Relaxed crystal structures

BiGa7Si8O28 (P1), relaxed in r2SCAN:
{"group": "P1", "cell": {"a": 6.541, "b": 10.745, "c": 8.082, "alpha": 110.11, "beta": 99.98, "gamma": 104.16}, "sites": [["Bi", "1a", 0.9762, 0.844, 0.3243], ["Ga", "1a", 0.5974, 0.1895, 0.236], ["Ga", "1a", 0.9075, 0.3237, 0.0479], ["Ga", "1a", 0.5748, 0.6773, 0.4453], ["Ga", "1a", 0.4078, 0.819, 0.7627], ["Ga", "1a", 0.0948, 0.1799, 0.7377], ["Ga", "1a", 0.4151, 0.3162, 0.5606], ["Ga", "1a", 0.0856, 0.6803, 0.9307], ["Si", "1a", 0.4361, 0.4038, 0.1058], ["Si", "1a", 0.0469, 0.5878, 0.402], ["Si", "1a", 0.9548, 0.8986, 0.7931], ["Si", "1a", 0.5393, 0.0974, 0.7015], ["Si", "1a", 0.9495, 0.3934, 0.6131], ["Si", "1a", 0.5681, 0.6038, 0.8926], ["Si", "1a", 0.4827, 0.9028, 0.28], ["Si", "1a", 0.0428, 0.1174, 0.208], ["O", "1a", 0.0043, 0.0068, 0.0019], ["O", "1a", 0.0393, 0.4848, 0.5052], ["O", "1a", 0.6211, 0.7999, 0.3122], ["O", "1a", 0.8966, 0.2188, 0.1944], ["O", "1a", 0.6947, 0.2928, 0.4968], ["O", "1a", 0.8216, 0.7096, 0.0014], ["O", "1a", 0.4378, 0.4913, 0.3106], ["O", "1a", 0.0096, 0.5103, 0.185], ["O", "1a", 0.0153, 0.9881, 0.6705], ["O", "1a", 0.4747, 0.0059, 0.8156], ["O", "1a", 0.5939, 0.304, 0.1003], ["O", "1a", 0.8656, 0.6668, 0.4351], ["O", "1a", 0.2357, 0.7941, 0.172], ["O", "1a", 0.3069, 0.2082, 0.302], ["O", "1a", 0.4837, -0.0011, 0.4858], ["O", "1a", 0.503, 0.5059, 0.0028], ["O", "1a", 0.1069, 0.7981, 0.7991], ["O", "1a", 0.3952, 0.2033, 0.702], ["O", "1a", 0.184, 0.2955, 0.991], ["O", "1a", 0.2958, 0.7091, 0.5009], ["O", "1a", 0.974, 0.4907, 0.8209], ["O", "1a", 0.5366, 0.5043, 0.6826], ["O", "1a", 0.5383, 1.0009, 0.1715], ["O", "1a", 0.9662, 0.0426, 0.3369], ["O", "1a", 0.1087, 0.2971, 0.6111], ["O", "1a", 0.4058, 0.7003, 0.8898], ["O", "1a", 0.6927, 0.803, 0.7018], ["O", "1a", 0.7988, 0.1981, 0.7939]]}

Ga7Si8AsO28 (P1), relaxed in r2SCAN:
{"group": "P1", "cell": {"a": 6.507, "b": 10.619, "c": 8.094, "alpha": 110.23, "beta": 99.45, "gamma": 104.17}, "sites": [["As", "1a", 0.9239, 0.8282, 0.2823], ["Ga", "1a", 0.5969, 0.1866, 0.2396], ["Ga", "1a", 0.91, 0.321, 0.0556], ["Ga", "1a", 0.581, 0.6732, 0.449], ["Ga", "1a", 0.4066, 0.8173, 0.76], ["Ga", "1a", 0.0937, 0.1765, 0.7415], ["Ga", "1a", 0.4123, 0.3146, 0.5619], ["Ga", "1a", 0.0975, 0.6825, 0.9392], ["Si", "1a", 0.437, 0.4006, 0.1106], ["Si", "1a", 0.0498, 0.5905, 0.4023], ["Si", "1a", 0.9565, 0.8946, 0.7815], ["Si", "1a", 0.5424, 0.0981, 0.7081], ["Si", "1a", 0.9501, 0.3928, 0.6107], ["Si", "1a", 0.5647, 0.6037, 0.8991], ["Si", "1a", 0.4744, 0.9014, 0.286], ["Si", "1a", 0.0432, 0.1056, 0.1975], ["O", "1a", 0.0136, 0.0094, -0.0113], ["O", "1a", 0.0473, 0.4819, 0.5013], ["O", "1a", 0.6229, 0.7959, 0.3021], ["O", "1a", 0.8978, 0.211, 0.1997], ["O", "1a", 0.6925, 0.2948, 0.4979], ["O", "1a", 0.8193, 0.716, 0.0126], ["O", "1a", 0.4358, 0.4853, 0.3153], ["O", "1a", 0.0128, 0.5103, 0.1851], ["O", "1a", 0.0133, 0.9834, 0.6585], ["O", "1a", 0.4744, 0.0073, 0.8236], ["O", "1a", 0.5976, 0.3011, 0.1043], ["O", "1a", 0.8644, 0.6639, 0.4405], ["O", "1a", 0.2247, 0.796, 0.1833], ["O", "1a", 0.3027, 0.1986, 0.3055], ["O", "1a", 0.5034, -0.0006, 0.4964], ["O", "1a", 0.5055, 0.5065, 0.0112], ["O", "1a", 0.1062, 0.7929, 0.7973], ["O", "1a", 0.3978, 0.2049, 0.7068], ["O", "1a", 0.1863, 0.2923, 0.9944], ["O", "1a", 0.3023, 0.7091, 0.5012], ["O", "1a", 0.9767, 0.4919, 0.819], ["O", "1a", 0.5364, 0.505, 0.6905], ["O", "1a", 0.5364, 0.9976, 0.1754], ["O", "1a", 0.9566, 0.0035, 0.2982], ["O", "1a", 0.0979, 0.2859, 0.6019], ["O", "1a", 0.4055, 0.7025, 0.8976], ["O", "1a", 0.6927, 0.8005, 0.7039], ["O", "1a", 0.8021, 0.1996, 0.802]]}

PbGa8Si7O28 (P1), relaxed in r2SCAN:
{"group": "P1", "cell": {"a": 6.498, "b": 10.696, "c": 8.133, "alpha": 109.96, "beta": 97.91, "gamma": 104.06}, "sites": [["Ga", "1a", 0.9063, 0.8177, 0.26], ["Ga", "1a", 0.5971, 0.1812, 0.2544], ["Ga", "1a", 0.8706, 0.2981, 0.046], ["Ga", "1a", 0.6011, 0.6993, 0.4571], ["Ga", "1a", 0.3878, 0.8187, 0.7524], ["Ga", "1a", 0.0535, 0.1711, 0.7155], ["Ga", "1a", 0.3977, 0.3204, 0.5669], ["Ga", "1a", 0.0802, 0.6857, 0.9369], ["Pb", "1a", 0.3835, 0.4019, 0.1488], ["Si", "1a", 0.0561, 0.5963, 0.3924], ["Si", "1a", 0.9466, 0.9017, 0.7952], ["Si", "1a", 0.5056, 0.0971, 0.7042], ["Si", "1a", 0.9277, 0.4031, 0.6146], ["Si", "1a", 0.5437, 0.614, 0.9114], ["Si", "1a", 0.444, 0.8976, 0.293], ["Si", "1a", 0.0419, 0.1004, 0.2144], ["O", "1a", 0.0015, -0.0015, 0.0063], ["O", "1a", -0.0067, 0.5058, 0.5113], ["O", "1a", 0.6145, 0.8099, 0.3176], ["O", "1a", 0.8912, 0.2022, 0.2145], ["O", "1a", 0.6767, 0.2972, 0.5066], ["O", "1a", 0.8022, 0.7134, 0.0065], ["O", "1a", 0.5166, 0.5129, 0.4096], ["O", "1a", 0.0493, 0.4849, 0.1946], ["O", "1a", -0.0006, 0.9859, 0.6687], ["O", "1a", 0.4497, 0.0059, 0.8219], ["O", "1a", 0.597, 0.2806, 0.1026], ["O", "1a", 0.8929, 0.6923, 0.3817], ["O", "1a", 0.1916, 0.7911, 0.1909], ["O", "1a", 0.2967, 0.2112, 0.3056], ["O", "1a", 0.4517, -0.0048, 0.4952], ["O", "1a", 0.46, 0.5539, 0.0526], ["O", "1a", 0.0824, 0.7892, 0.785], ["O", "1a", 0.3653, 0.2065, 0.706], ["O", "1a", 0.1186, 0.256, 0.9684], ["O", "1a", 0.3017, 0.7091, 0.4977], ["O", "1a", 0.9664, 0.4962, 0.8245], ["O", "1a", 0.5193, 0.4999, 0.7189], ["O", "1a", 0.5144, 0.9934, 0.1838], ["O", "1a", 0.9918, 0.0081, 0.332], ["O", "1a", 0.0795, 0.297, 0.5952], ["O", "1a", 0.3892, 0.7143, 0.896], ["O", "1a", 0.6864, 0.8064, 0.7077], ["O", "1a", 0.7629, 0.1947, 0.7831]]}

InGa7Si8O28 (P1), relaxed in r2SCAN:
{"group": "P1", "cell": {"a": 6.514, "b": 10.657, "c": 7.993, "alpha": 109.85, "beta": 99.1, "gamma": 104.27}, "sites": [["In", "1a", 0.929, 0.8316, 0.2888], ["Ga", "1a", 0.5981, 0.1843, 0.2364], ["Ga", "1a", 0.9129, 0.322, 0.0526], ["Ga", "1a", 0.5797, 0.6785, 0.4458], ["Ga", "1a", 0.4077, 0.82, 0.7664], ["Ga", "1a", 0.0933, 0.1778, 0.7335], ["Ga", "1a", 0.415, 0.3168, 0.5586], ["Ga", "1a", 0.0834, 0.6798, 0.9379], ["Si", "1a", 0.44, 0.399, 0.1049], ["Si", "1a", 0.0556, 0.5964, 0.3991], ["Si", "1a", 0.9563, 0.8977, 0.7905], ["Si", "1a", 0.5413, 0.1007, 0.7112], ["Si", "1a", 0.944, 0.3949, 0.6131], ["Si", "1a", 0.5605, 0.6014, 0.8887], ["Si", "1a", 0.4632, 0.8999, 0.2883], ["Si", "1a", 0.0483, 0.1128, 0.2112], ["O", "1a", 0.0025, 0.0034, 0.0018], ["O", "1a", 0.0122, 0.4944, 0.506], ["O", "1a", 0.598, 0.7915, 0.3016], ["O", "1a", 0.9008, 0.2158, 0.2029], ["O", "1a", 0.6924, 0.2893, 0.4991], ["O", "1a", 0.8115, 0.7075, -0.0061], ["O", "1a", 0.4594, 0.4905, 0.3152], ["O", "1a", 0.0252, 0.5103, 0.1844], ["O", "1a", 0.019, 0.986, 0.6657], ["O", "1a", 0.4775, 0.0095, 0.8296], ["O", "1a", 0.6015, 0.3004, 0.0982], ["O", "1a", 0.8881, 0.6899, 0.4185], ["O", "1a", 0.2066, 0.799, 0.1913], ["O", "1a", 0.3109, 0.2076, 0.299], ["O", "1a", 0.4887, -0.001, 0.4981], ["O", "1a", 0.5022, 0.5008, -0.0019], ["O", "1a", 0.1042, 0.7939, 0.797], ["O", "1a", 0.3985, 0.2078, 0.7079], ["O", "1a", 0.1879, 0.2918, 0.9931], ["O", "1a", 0.3061, 0.7084, 0.5055], ["O", "1a", 0.9691, 0.489, 0.8241], ["O", "1a", 0.5292, 0.5066, 0.676], ["O", "1a", 0.5322, 0.9945, 0.1748], ["O", "1a", 0.9868, 0.0364, 0.3453], ["O", "1a", 0.1082, 0.2996, 0.6067], ["O", "1a", 0.3977, 0.7, 0.8977], ["O", "1a", 0.6945, 0.8014, 0.7019], ["O", "1a", 0.8026, 0.1981, 0.798]]}

Ga7SbSi8O28 (P1), relaxed in r2SCAN:
{"group": "P1", "cell": {"a": 6.529, "b": 10.692, "c": 8.118, "alpha": 110.19, "beta": 100.05, "gamma": 103.95}, "sites": [["Sb", "1a", 0.9573, 0.8346, 0.3086], ["Ga", "1a", 0.5971, 0.1891, 0.2394], ["Ga", "1a", 0.9074, 0.3221, 0.0528], ["Ga", "1a", 0.5747, 0.6745, 0.4482], ["Ga", "1a", 0.4064, 0.8177, 0.7615], ["Ga", "1a", 0.0937, 0.1785, 0.7414], ["Ga", "1a", 0.4126, 0.3144, 0.5622], ["Ga", "1a", 0.0921, 0.6816, 0.9332], ["Si", "1a", 0.4352, 0.4027, 0.1093], ["Si", "1a", 0.046, 0.5871, 0.4034], ["Si", "1a", 0.9541, 0.8972, 0.7886], ["Si", "1a", 0.5403, 0.0971, 0.7049], ["Si", "1a", 0.9497, 0.3925, 0.6125], ["Si", "1a", 0.5667, 0.6033, 0.8974], ["Si", "1a", 0.4816, 0.9032, 0.2839], ["Si", "1a", 0.0429, 0.1119, 0.2033], ["O", "1a", 0.009, 0.0085, -0.004], ["O", "1a", 0.0443, 0.4814, 0.5036], ["O", "1a", 0.6225, 0.7976, 0.3092], ["O", "1a", 0.8967, 0.2152, 0.1976], ["O", "1a", 0.6931, 0.2943, 0.4985], ["O", "1a", 0.8218, 0.7109, 0.0088], ["O", "1a", 0.4327, 0.4881, 0.3127], ["O", "1a", 0.0087, 0.5099, 0.1864], ["O", "1a", 0.0095, 0.9864, 0.6663], ["O", "1a", 0.4737, 0.0058, 0.8185], ["O", "1a", 0.5944, 0.303, 0.1039], ["O", "1a", 0.8591, 0.6606, 0.4383], ["O", "1a", 0.2326, 0.7973, 0.175], ["O", "1a", 0.3048, 0.2044, 0.3047], ["O", "1a", 0.4964, -0.0003, 0.4918], ["O", "1a", 0.5032, 0.5066, 0.0088], ["O", "1a", 0.1058, 0.796, 0.798], ["O", "1a", 0.3945, 0.2026, 0.704], ["O", "1a", 0.1841, 0.2943, 0.9932], ["O", "1a", 0.2964, 0.7075, 0.5023], ["O", "1a", 0.9777, 0.4917, 0.82], ["O", "1a", 0.5351, 0.5032, 0.6888], ["O", "1a", 0.5394, 1.0008, 0.1755], ["O", "1a", 0.9628, 0.023, 0.317], ["O", "1a", 0.1008, 0.2894, 0.6062], ["O", "1a", 0.4066, 0.7016, 0.894], ["O", "1a", 0.6916, 0.8012, 0.7035], ["O", "1a", 0.7989, 0.1995, 0.7997]]}

Ga8GeSi7O28 (P1), relaxed in r2SCAN:
{"group": "P1", "cell": {"a": 6.483, "b": 10.593, "c": 8.046, "alpha": 109.63, "beta": 98.67, "gamma": 104.43}, "sites": [["Ga", "1a", 0.9063, 0.8177, 0.26], ["Ga", "1a", 0.5974, 0.1811, 0.2454], ["Ga", "1a", 0.9054, 0.3131, 0.0564], ["Ga", "1a", 0.5902, 0.6864, 0.4454], ["Ga", "1a", 0.4018, 0.8194, 0.7575], ["Ga", "1a", 0.0851, 0.1804, 0.7334], ["Ga", "1a", 0.4101, 0.32, 0.5591], ["Ga", "1a", 0.0872, 0.6845, 0.9404], ["Ge", "1a", 0.4352, 0.3985, 0.1162], ["Si", "1a", 0.058, 0.6005, 0.3899], ["Si", "1a", 0.955, 0.8999, 0.7901], ["Si", "1a", 0.5357, 0.1021, 0.7091], ["Si", "1a", 0.9405, 0.4008, 0.6106], ["Si", "1a", 0.5563, 0.6066, 0.8931], ["Si", "1a", 0.4546, 0.8983, 0.2899], ["Si", "1a", 0.0448, 0.1012, 0.2118], ["O", "1a", 0.0005, -0.0002, 0.0012], ["O", "1a", -0.0008, 0.5019, 0.502], ["O", "1a", 0.604, 0.7946, 0.2969], ["O", "1a", 0.8993, 0.2076, 0.2114], ["O", "1a", 0.6883, 0.2929, 0.5019], ["O", "1a", 0.8101, 0.7116, 0.0017], ["O", "1a", 0.4746, 0.4944, 0.3441], ["O", "1a", 0.0322, 0.5038, 0.1817], ["O", "1a", 0.0163, 0.9909, 0.6705], ["O", "1a", 0.4728, 0.0091, 0.8259], ["O", "1a", 0.6067, 0.2914, 0.1005], ["O", "1a", 0.8952, 0.6992, 0.3946], ["O", "1a", 0.1951, 0.7967, 0.1959], ["O", "1a", 0.3053, 0.2032, 0.3029], ["O", "1a", 0.4901, 0.0007, 0.4984], ["O", "1a", 0.487, 0.5131, 0.008], ["O", "1a", 0.0976, 0.7915, 0.7895], ["O", "1a", 0.3931, 0.2109, 0.709], ["O", "1a", 0.1717, 0.2806, 0.9924], ["O", "1a", 0.3084, 0.7107, 0.4997], ["O", "1a", 0.9716, 0.4941, 0.8208], ["O", "1a", 0.5299, 0.5091, 0.6862], ["O", "1a", 0.5212, 0.991, 0.1735], ["O", "1a", 0.9835, 0.0084, 0.3293], ["O", "1a", 0.0992, 0.2992, 0.5994], ["O", "1a", 0.3971, 0.7069, 0.8981], ["O", "1a", 0.6938, 0.8006, 0.6993], ["O", "1a", 0.7966, 0.2011, 0.7981]]}

Ga7AlSi8O28 (P1), relaxed in r2SCAN:
{"group": "P1", "cell": {"a": 6.439, "b": 10.522, "c": 8.001, "alpha": 109.4, "beta": 98.73, "gamma": 104.37}, "sites": [["Al", "1a", 0.9032, 0.8143, 0.2568], ["Ga", "1a", 0.5917, 0.181, 0.2407], ["Ga", "1a", 0.9109, 0.3161, 0.0591], ["Ga", "1a", 0.5911, 0.6829, 0.4414], ["Ga", "1a", 0.4066, 0.8173, 0.7597], ["Ga", "1a", 0.0937, 0.1826, 0.741], ["Ga", "1a", 0.411, 0.3189, 0.5583], ["Ga", "1a", 0.0883, 0.6831, 0.9444], ["Si", "1a", 0.4413, 0.398, 0.1102], ["Si", "1a", 0.0595, 0.6022, 0.3893], ["Si", "1a", 0.9585, 0.8992, 0.7876], ["Si", "1a", 0.5429, 0.1012, 0.7104], ["Si", "1a", 0.9406, 0.3996, 0.6093], ["Si", "1a", 0.5594, 0.6021, 0.8929], ["Si", "1a", 0.4562, 0.8971, 0.2891], ["Si", "1a", 0.0415, 0.0986, 0.2097], ["O", "1a", 0.0021, 0.003, -0.0032], ["O", "1a", -0.0019, 0.5015, 0.4999], ["O", "1a", 0.6079, 0.7919, 0.2898], ["O", "1a", 0.8967, 0.2073, 0.21], ["O", "1a", 0.6882, 0.2911, 0.4996], ["O", "1a", 0.8108, 0.7105, 0.008], ["O", "1a", 0.473, 0.4915, 0.3214], ["O", "1a", 0.0315, 0.5073, 0.1794], ["O", "1a", 0.0211, 0.9909, 0.6676], ["O", "1a", 0.4782, 0.0082, 0.8285], ["O", "1a", 0.6024, 0.2972, 0.1006], ["O", "1a", 0.9002, 0.7037, 0.3934], ["O", "1a", 0.1919, 0.7978, 0.2019], ["O", "1a", 0.3027, 0.2007, 0.3033], ["O", "1a", 0.503, -0.0007, 0.5003], ["O", "1a", 0.4984, 0.4992, 0.0001], ["O", "1a", 0.1012, 0.7902, 0.7912], ["O", "1a", 0.3981, 0.2092, 0.7081], ["O", "1a", 0.1889, 0.2898, 1.0004], ["O", "1a", 0.3127, 0.7094, 0.5002], ["O", "1a", 0.9696, 0.4923, 0.8202], ["O", "1a", 0.5315, 0.51, 0.682], ["O", "1a", 0.5159, 0.9898, 0.1699], ["O", "1a", 0.9755, -0.002, 0.3171], ["O", "1a", 0.1019, 0.2985, 0.6002], ["O", "1a", 0.3975, 0.7024, 0.9014], ["O", "1a", 0.6967, 0.7979, 0.6973], ["O", "1a", 0.8048, 0.2018, 0.8027]]}

Ga8SnSi7O28 (P1), relaxed in r2SCAN:
{"group": "P1", "cell": {"a": 6.478, "b": 10.611, "c": 8.111, "alpha": 109.63, "beta": 97.88, "gamma": 104.1}, "sites": [["Ga", "1a", 0.9063, 0.8177, 0.26], ["Ga", "1a", 0.5953, 0.1829, 0.2509], ["Ga", "1a", 0.8747, 0.3024, 0.045], ["Ga", "1a", 0.5991, 0.6946, 0.456], ["Ga", "1a", 0.3911, 0.8192, 0.755], ["Ga", "1a", 0.0604, 0.1737, 0.72], ["Ga", "1a", 0.3973, 0.3232, 0.5622], ["Ga", "1a", 0.0804, 0.6844, 0.9382], ["Sn", "1a", 0.3864, 0.4004, 0.1439], ["Si", "1a", 0.0608, 0.5967, 0.3921], ["Si", "1a", 0.9474, 0.9008, 0.793], ["Si", "1a", 0.5104, 0.0987, 0.7039], ["Si", "1a", 0.9262, 0.4018, 0.6135], ["Si", "1a", 0.546, 0.6115, 0.9096], ["Si", "1a", 0.445, 0.8971, 0.2923], ["Si", "1a", 0.0408, 0.1014, 0.2106], ["O", "1a", -0.0001, -0.0012, 0.0032], ["O", "1a", -0.0077, 0.5053, 0.5099], ["O", "1a", 0.6114, 0.8047, 0.3118], ["O", "1a", 0.8878, 0.2029, 0.2099], ["O", "1a", 0.6753, 0.2958, 0.504], ["O", "1a", 0.8034, 0.7125, 0.0065], ["O", "1a", 0.5023, 0.5067, 0.3956], ["O", "1a", 0.0629, 0.4869, 0.1954], ["O", "1a", 0.0012, 0.986, 0.6664], ["O", "1a", 0.4533, 0.0079, 0.824], ["O", "1a", 0.5983, 0.2904, 0.1051], ["O", "1a", 0.893, 0.6905, 0.3807], ["O", "1a", 0.1915, 0.7906, 0.1924], ["O", "1a", 0.2956, 0.2144, 0.2992], ["O", "1a", 0.4598, -0.0047, 0.4961], ["O", "1a", 0.4662, 0.5388, 0.0419], ["O", "1a", 0.085, 0.7887, 0.7856], ["O", "1a", 0.3693, 0.208, 0.7035], ["O", "1a", 0.1284, 0.2611, 0.9724], ["O", "1a", 0.3043, 0.711, 0.5006], ["O", "1a", 0.9651, 0.4938, 0.8241], ["O", "1a", 0.5225, 0.5036, 0.713], ["O", "1a", 0.5125, 0.9939, 0.182], ["O", "1a", 0.9926, 0.0089, 0.3295], ["O", "1a", 0.0807, 0.2967, 0.593], ["O", "1a", 0.3906, 0.7132, 0.9004], ["O", "1a", 0.6873, 0.8042, 0.7063], ["O", "1a", 0.768, 0.197, 0.785]]}

Ga8Si7CO28 (P1), relaxed in r2SCAN:
{"group": "P1", "cell": {"a": 6.437, "b": 10.411, "c": 7.94, "alpha": 108.88, "beta": 99.8, "gamma": 104.1}, "sites": [["Ga", "1a", 0.9063, 0.8177, 0.26], ["Ga", "1a", 0.5792, 0.1868, 0.2273], ["Ga", "1a", 0.936, 0.3281, 0.0573], ["Ga", "1a", 0.5828, 0.6714, 0.4284], ["Ga", "1a", 0.4154, 0.8117, 0.7632], ["Ga", "1a", 0.1171, 0.1836, 0.7496], ["Ga", "1a", 0.4105, 0.311, 0.5526], ["Ga", "1a", 0.0893, 0.6765, 0.9466], ["C", "1a", 0.4469, 0.3997, 0.1069], ["Si", "1a", 0.0589, 0.6007, 0.3906], ["Si", "1a", 0.959, 0.893, 0.7851], ["Si", "1a", 0.5599, 0.0997, 0.7146], ["Si", "1a", 0.9405, 0.3917, 0.6051], ["Si", "1a", 0.5558, 0.5889, 0.8974], ["Si", "1a", 0.4614, 0.9008, 0.2884], ["Si", "1a", 0.0309, 0.1005, 0.205], ["O", "1a", -0.0085, -0.0038, -0.005], ["O", "1a", -0.0002, 0.4932, 0.4932], ["O", "1a", 0.5979, 0.7857, 0.2832], ["O", "1a", 0.8889, 0.2118, 0.1968], ["O", "1a", 0.686, 0.2864, 0.4919], ["O", "1a", 0.8097, 0.6994, 0.0025], ["O", "1a", 0.4564, 0.4758, 0.2846], ["O", "1a", 0.0323, 0.518, 0.1762], ["O", "1a", 0.0308, 0.9899, 0.6713], ["O", "1a", 0.493, 0.0052, 0.8319], ["O", "1a", 0.5862, 0.3128, 0.0993], ["O", "1a", 0.8971, 0.7012, 0.4036], ["O", "1a", 0.1965, 0.8023, 0.2022], ["O", "1a", 0.2944, 0.1983, 0.2977], ["O", "1a", 0.5187, -0.001, 0.5033], ["O", "1a", 0.5062, 0.4865, 0.0111], ["O", "1a", 0.1087, 0.7873, 0.7946], ["O", "1a", 0.4111, 0.2059, 0.7083], ["O", "1a", 0.2217, 0.305, 1.0098], ["O", "1a", 0.3152, 0.703, 0.5005], ["O", "1a", 0.97, 0.4844, 0.8171], ["O", "1a", 0.5251, 0.5021, 0.6825], ["O", "1a", 0.5176, 0.9946, 0.1683], ["O", "1a", 0.9653, 0.0085, 0.3254], ["O", "1a", 0.1044, 0.2922, 0.5982], ["O", "1a", 0.3976, 0.6928, 0.9047], ["O", "1a", 0.698, 0.7895, 0.6902], ["O", "1a", 0.823, 0.202, 0.8088]]}
